Relaxed surfaces of Y3Pt2In3 (P-62m)

Miller indices refer to the conventional cell with roughly a = 7.7 Å, c = 3.6 Å. A slab's termination, or an adsorbate's site, needn't be the most stable one. Unless it was free, the lattice is the bulk crystal's, which may come from another functional.

A (11-21) slab (9 In, 6 Pt and 9 Y atoms), relaxed in RPBE with the first 8 atoms held:
24
Lattice="8.6356 0 0 -1.9522 8.412 0 0 0 22.1007" pbc="T T F"
Pt 5.895 0.173 10.332
Pt -1.164 5.781 10.332
Y 6.124 3.135 10.544
Y 1.669 6.674 10.544
In 3.184 1.486 10.954
In 0.728 3.438 10.954
Y 0.092 0.116 11.248
In 4.761 5.993 11.769
Pt 5.881 3.586 7.82
Pt 2.164 6.539 7.82
Y 4.543 1.011 8.002
Y -0.042 4.654 8.002
In 7.815 1.421 8.185
In -0.382 7.934 8.185
In 3.141 3.953 8.621
Y 5.151 6.484 8.577
Pt 7.462 2.136 13.069
Pt 0.394 7.752 13.069
Y 5.187 0.242 13.195
Y -0.937 5.108 13.195
In 4.694 3.408 13.59
In 2.259 5.343 13.59
Y 1.633 2.056 13.77
In 6.3 7.929 14.336

A (11-21) slab (9 In, 6 Pt and 9 Y atoms), relaxed in RPBE with the first 14 atoms held:
24
Lattice="8.6356 0 0 -1.9522 8.412 0 0 0 22.1007" pbc="T T F"
Pt 5.881 3.586 6.57
Pt 2.164 6.539 6.57
Y 4.543 1.011 6.752
Y -0.042 4.654 6.752
In 7.815 1.421 6.935
In -0.382 7.934 6.935
Y 5.151 6.484 7.327
In 3.141 3.953 7.371
Pt 5.895 0.173 9.082
Pt -1.164 5.781 9.082
Y 6.124 3.135 9.294
Y 1.669 6.674 9.294
In 3.184 1.486 9.704
In 0.728 3.438 9.704
Y 0.116 0.146 9.912
In 4.752 5.981 10.631
Pt 7.458 2.123 11.797
Pt 0.382 7.745 11.797
Y 5.171 0.237 11.944
Y -0.939 5.091 11.944
In 4.689 3.38 12.357
In 2.232 5.332 12.357
Y 1.623 2.043 12.512
In 6.296 7.924 13.02

A (11-21) slab (9 In, 6 Pt and 9 Y atoms), relaxed in RPBE with the first 10 atoms held:
24
Lattice="8.6356 0 0 -1.9522 8.412 0 0 0 22.1007" pbc="T T F"
In 6.3 7.929 6.514
Y 1.633 2.056 7.08
In 4.694 3.408 7.261
In 2.259 5.343 7.261
Y 5.187 0.242 7.656
Y -0.937 5.108 7.656
Pt 7.462 2.136 7.782
Pt 0.394 7.752 7.782
In 4.761 5.993 9.082
Y 0.092 0.116 9.603
In 3.19 1.545 9.891
In 0.784 3.456 9.891
Y 6.151 3.101 10.313
Y 1.63 6.693 10.313
Pt 5.911 0.145 10.514
Pt -1.195 5.791 10.514
Y 5.141 6.471 12.282
In 3.112 3.917 12.353
In 7.813 1.404 12.692
In -0.399 7.928 12.692
Y 4.543 0.988 12.844
Y -0.065 4.649 12.844
Pt 5.87 3.569 13.031
Pt 2.149 6.524 13.031

A (11-21) slab with H added as an adsorbate (1 H, 9 In, 6 Pt and 9 Y atoms), relaxed in RPBE with the first 10 atoms held:
25
Lattice="8.6356 0 0 -1.9522 8.412 0 0 0 22.1007" pbc="T T F"
In 6.3 7.929 6.514
Y 1.633 2.056 7.08
In 4.694 3.408 7.261
In 2.259 5.343 7.261
Y 5.187 0.242 7.656
Y -0.937 5.108 7.656
Pt 7.462 2.136 7.782
Pt 0.394 7.752 7.782
In 4.761 5.993 9.082
Y 0.092 0.116 9.603
In 3.168 1.519 9.901
In 0.768 3.438 9.931
Y 6.127 3.086 10.299
Y 1.65 6.698 10.295
Pt 5.922 0.121 10.489
Pt -1.175 5.801 10.491
In 3.159 3.947 12.268
Y 5.234 6.486 12.349
In 7.813 1.473 12.629
In -0.318 8.054 12.601
Y 4.603 1.033 12.832
Y -0.067 4.76 12.879
Pt 5.898 3.646 13.043
Pt 2.215 6.539 12.996
H 6.488 5.152 13.896

A (11-21) slab with H added as an adsorbate (1 H, 9 In, 6 Pt and 9 Y atoms), relaxed in RPBE with the first 14 atoms held:
25
Lattice="8.6356 0 0 -1.9522 8.412 0 0 0 22.1007" pbc="T T F"
Pt 5.881 3.586 6.57
Pt 2.164 6.539 6.57
Y 4.543 1.011 6.752
Y -0.042 4.654 6.752
In 7.815 1.421 6.935
In -0.382 7.934 6.935
Y 5.151 6.484 7.327
In 3.141 3.953 7.371
Pt 5.895 0.173 9.082
Pt -1.164 5.781 9.082
Y 6.124 3.135 9.294
Y 1.669 6.674 9.294
In 3.184 1.486 9.704
In 0.728 3.438 9.704
Y 0.153 0.147 9.916
In 4.764 6.034 10.622
Pt 7.473 2.136 11.805
Y -0.926 5.136 11.92
Pt 0.427 7.721 11.933
Y 5.19 0.284 11.965
In 4.707 3.447 12.318
In 2.241 5.328 12.338
Y 1.677 2.076 12.521
In 6.308 7.964 13.024
H 3.169 0.426 13.132

A (11-21) slab with H added as an adsorbate (1 H, 9 In, 6 Pt and 9 Y atoms), relaxed in RPBE with the first 10 atoms held:
25
Lattice="8.6356 0 0 -1.9522 8.412 0 0 0 22.1007" pbc="T T F"
In 6.3 7.929 6.514
Y 1.633 2.056 7.08
In 4.694 3.408 7.261
In 2.259 5.343 7.261
Y 5.187 0.242 7.656
Y -0.937 5.108 7.656
Pt 7.462 2.136 7.782
Pt 0.394 7.752 7.782
In 4.761 5.993 9.082
Y 0.092 0.116 9.603
In 3.206 1.566 9.855
In 0.756 3.41 9.982
Y 6.138 3.088 10.295
Y 1.617 6.696 10.309
Pt 5.906 0.122 10.505
Pt -1.187 5.795 10.452
Y 5.224 6.479 12.352
In 3.055 3.927 12.456
In 7.82 1.47 12.617
In -0.385 8.022 12.685
Y 4.559 0.97 12.841
Y -0.198 4.765 12.887
Pt 5.786 3.516 13.016
Pt 2.162 6.537 13.01
H 7.077 6.368 13.674

A (11-21) slab with H added as an adsorbate (1 H, 9 In, 6 Pt and 9 Y atoms), relaxed in RPBE with the first 10 atoms held:
25
Lattice="8.6356 0 0 -1.9522 8.412 0 0 0 22.1007" pbc="T T F"
In 6.3 7.929 6.514
Y 1.633 2.056 7.08
In 4.694 3.408 7.261
In 2.259 5.343 7.261
Y 5.187 0.242 7.656
Y -0.937 5.108 7.656
Pt 7.462 2.136 7.782
Pt 0.394 7.752 7.782
In 4.761 5.993 9.082
Y 0.092 0.116 9.603
In 3.203 1.562 9.834
In 0.798 3.473 9.834
Y 6.17 3.093 10.309
Y 1.619 6.709 10.309
Pt 5.875 0.154 10.552
Pt -1.179 5.758 10.552
In 3.225 4.059 12.035
Y 5.158 6.492 12.312
In 7.723 1.33 12.716
In -0.451 7.824 12.716
Y 4.368 1.132 12.815
Y 0.115 4.511 12.815
Pt 5.959 3.601 12.998
Pt 2.161 6.619 12.998
H 2.251 2.833 13.188
